Relaxed structures: Fm-3m Mg2Si(111) on P-3m1 CaI2(0001)

1 cell of Mg2Si(111) on 1 of CaI2(0001), with [01-1] along [11-20]; the film is strained by +0.1% and +0.1% in the plane and +0.1% along its normal. The learned potential PET-MAD placed the film on the substrate, for up to three pairs of terminations. DFT then relaxed up to 6 Å on each side of the interface, with the rest of the substrate held and the rest of the film rigid, and the same atoms of each slab alone.

The interface (3 Ca, 6 I, 14 Mg and 7 Si atoms), relaxed in r2SCAN+rVV10:
30
Lattice="4.4726 0 0 -2.2363 3.8734 0 0 0 57.6" pbc="T T F"
I 2.234 1.289 6.896
Ca 2.233 3.868 8.662
I -0.001 2.583 10.44
I 2.236 1.291 13.904
Ca 0 0 15.683
I 0 2.582 17.462
I 2.221 1.272 20.733
Ca 2.219 3.854 22.479
I -0.018 2.563 24.238
Mg -0.035 2.543 27.41
Si 2.203 3.834 28.097
Mg 2.203 1.252 29.075
Mg 2.198 3.837 30.868
Si 2.199 1.254 31.805
Mg -0.038 2.545 32.713
Mg 2.199 1.254 34.54
Si -0.038 2.545 35.454
Mg 2.199 3.836 36.367
Mg -0.038 2.545 38.194
Si 2.199 3.836 39.108
Mg 2.199 1.254 40.021
Mg 2.199 3.836 41.848
Si 2.199 1.254 42.761
Mg -0.038 2.545 43.675
Mg 2.199 1.254 45.502
Si -0.038 2.546 46.396
Mg 2.199 3.838 47.329
Mg -0.038 2.547 49.108
Si 2.198 3.837 50.099
Mg 2.196 1.255 50.776

The strained slab of Fm-3m Mg2Si(111) alone (14 Mg and 7 Si atoms), relaxed in r2SCAN+rVV10:
21
Lattice="4.4726 0 0 -2.2363 3.8734 0 0 0 38.4" pbc="T T F"
Mg -0.033 2.54 7.509
Si 2.204 3.83 8.19
Mg 2.204 1.248 9.174
Mg 2.201 3.832 10.972
Si 2.201 1.25 11.898
Mg -0.035 2.541 12.81
Mg 2.201 1.25 14.637
Si -0.035 2.541 15.551
Mg 2.201 3.832 16.464
Mg -0.035 2.541 18.291
Si 2.201 3.832 19.205
Mg 2.201 1.25 20.118
Mg 2.201 3.832 21.945
Si 2.201 1.25 22.859
Mg -0.035 2.541 23.772
Mg 2.201 1.25 25.599
Si -0.036 2.542 26.493
Mg 2.201 3.834 27.427
Mg -0.035 2.543 29.206
Si 2.2 3.833 30.196
Mg 2.199 1.252 30.873
